Relaxed structures from a DFT study of the aqueous cleavage of the In-O bond of In(OH)F(H2O)-OIn(OH)2(H2O) (a cluster model of In2O3) by H3PO4; 3 further explicit waters

They can include metastable forms and fragments. Learned potentials proposed many of the starting structures.

The reactants' complex (1 F, 16 H, 2 In, 13 O and 1 P atoms, singlet), relaxed in B3LYP-D4 in a continuum of water:
33
pbc="F F F"
O -4.202 -0.38 -0.348
In -2.216 -0.086 0.002
O -2.312 -0.128 2.236
O -1.827 0.287 -2.16
O -1.135 1.711 0.336
In 0.821 1.695 1.196
O 0.033 0.688 2.882
O 2.285 0.118 0.916
F 1.586 3.366 2.065
O 2.771 -0.525 -1.498
P 1.541 -0.704 -2.37
O 2.168 -0.974 -3.847
O 0.704 0.59 -2.457
O 0.669 -1.9 -2.013
O 1.421 2.438 -0.816
O 0.747 -1.766 2.162
O -0.877 -1.763 0.008
H -4.659 -0.54 0.492
H -1.414 0.205 2.601
H -0.822 0.395 -2.327
H -2.131 -0.432 -2.737
H -2.449 -1.017 2.6
H 1.947 -0.707 1.339
H 2.49 -0.123 -0.066
H 0.189 1.16 3.713
H 1.49 -1.132 -4.525
H 1.174 1.731 -1.514
H 0.885 -2.484 2.797
H 2.376 2.588 -0.901
H -1.162 2.277 -0.452
H 0.464 -0.962 2.675
H -0.248 -1.804 -0.808
H -0.306 -1.824 0.822

The products' complex (1 F, 16 H, 2 In, 13 O and 1 P atoms, singlet), relaxed in B3LYP-D4 in a continuum of water:
33
pbc="F F F"
O 0.841 1.282 -0.984
In -1.325 1.298 -1.15
O -1.933 2.405 -2.763
O -1.144 3.017 0.302
O -2.57 0.256 0.144
In 0.319 -1.983 0.867
O 0.248 -2.302 -1.202
O 2.424 -1.227 0.669
F 0.711 -3.717 1.851
O 1.724 1.175 1.492
P 0.618 0.923 2.516
O 1.269 0.951 3.996
O -0.457 1.979 2.562
O 0.046 -0.507 2.334
O -1.903 -2.06 0.932
O 2.226 -0.784 -2.035
O -1.239 -0.563 -2.38
H 1.326 0.561 -1.466
H -1.915 3.347 -2.534
H -0.889 2.65 1.218
H -1.985 3.488 0.419
H -0.679 -1.291 -1.932
H 2.642 -1.131 -0.287
H 2.355 -0.284 1.006
H -0.008 -3.215 -1.403
H 1.976 0.296 4.123
H -2.27 -2.71 0.312
H 1.534 -1.495 -1.958
H -2.221 -1.129 0.6
H -2.727 0.786 0.94
H 2.656 -0.882 -2.897
H -0.841 -0.412 -3.252
H 1.19 1.278 -0.038

An intermediate (1 F, 16 H, 2 In, 13 O and 1 P atoms, singlet), relaxed in B3LYP-D4 in a continuum of water:
33
pbc="F F F"
O -1.379 -3.909 0.496
In -0.535 -2.12 -0.034
O 1.558 -2.48 -0.001
O -0.467 -1.774 -2.23
O -0.126 -0.464 1.211
In 1.513 0.888 0.886
O 2.184 -0.096 -1.038
O 0.641 1.958 2.686
F 3.194 2.031 1.103
O -0.016 0.758 -2.4
P -0.601 1.818 -1.47
O -0.887 3.154 -2.334
O -1.954 1.465 -0.876
O 0.429 2.227 -0.395
O 2.596 -0.879 1.819
O -1.902 1.655 1.833
O -2.522 -1.038 -0.339
H -2.343 -3.811 0.537
H 1.807 -3.377 -0.269
H 0.312 -2.192 -2.632
H -0.344 -0.772 -2.363
H 2.07 -1.075 -0.88
H 0.954 2.873 2.773
H -0.337 2.011 2.519
H 1.487 0.16 -1.697
H -0.098 3.497 -2.786
H 3.563 -0.822 1.744
H -2.784 1.706 2.229
H 2.312 -1.652 1.236
H -0.918 0.044 1.474
H -2.023 1.704 0.849
H -3.048 -1.412 -1.063
H -2.337 -0.077 -0.59

An intermediate (1 F, 16 H, 2 In, 13 O and 1 P atoms, singlet), relaxed in B3LYP-D4 in a continuum of water:
33
pbc="F F F"
O 3.047 0.121 -0.545
In 1.851 1.239 0.714
O 2.21 2.734 2.048
O 1.198 2.48 -1.038
O -0.211 0.479 0.553
In -0.664 -0.794 -1.518
O -0.731 1.204 -2.172
O -2.793 -0.663 -0.699
F -1.346 -1.855 -3.141
O -2.369 -2.665 1.166
P -0.728 -2.686 1.263
O -0.353 -1.475 2.132
O -0.265 -4.007 1.788
O -0.345 -2.443 -0.214
O 1.446 -1.018 -2.18
O -2.244 2.041 -0.121
O 2.039 -0.349 2.338
H 3.536 -0.546 -0.038
H 2.197 3.585 1.584
H 0.464 2.002 -1.571
H 1.922 2.657 -1.661
H -0.818 1.267 -3.135
H -2.875 -1.304 0.045
H -2.935 0.23 -0.321
H -2.809 -2.725 2.03
H -0.393 -0.231 1.281
H 1.695 -1.953 -2.255
H -1.816 2.006 -1.014
H 2.122 -0.593 -1.529
H -0.936 1.166 0.551
H -2.449 2.969 0.066
H 2.151 0.028 3.226
H 1.203 -0.902 2.371

A reactant or product on its own (1 F, 5 H, 1 In, 6 O and 1 P atoms, singlet), relaxed in B3LYP-D4 in a continuum of water:
14
pbc="F F F"
O 0.112 -0.641 -1.786
P 0.923 -1.072 -0.611
O 0.711 -2.6 -0.216
O 2.456 -0.921 -1.004
O 0.662 -0.329 0.699
In -0.807 1.096 1.152
O -0.024 2.829 1.817
O -1.536 1.197 -0.904
F -2.276 0.127 2.125
H 0.844 -3.233 -0.943
H 3.091 -1.197 -0.32
H -0.663 3.265 2.404
H -1.013 0.499 -1.411
H -2.48 0.98 -1.003
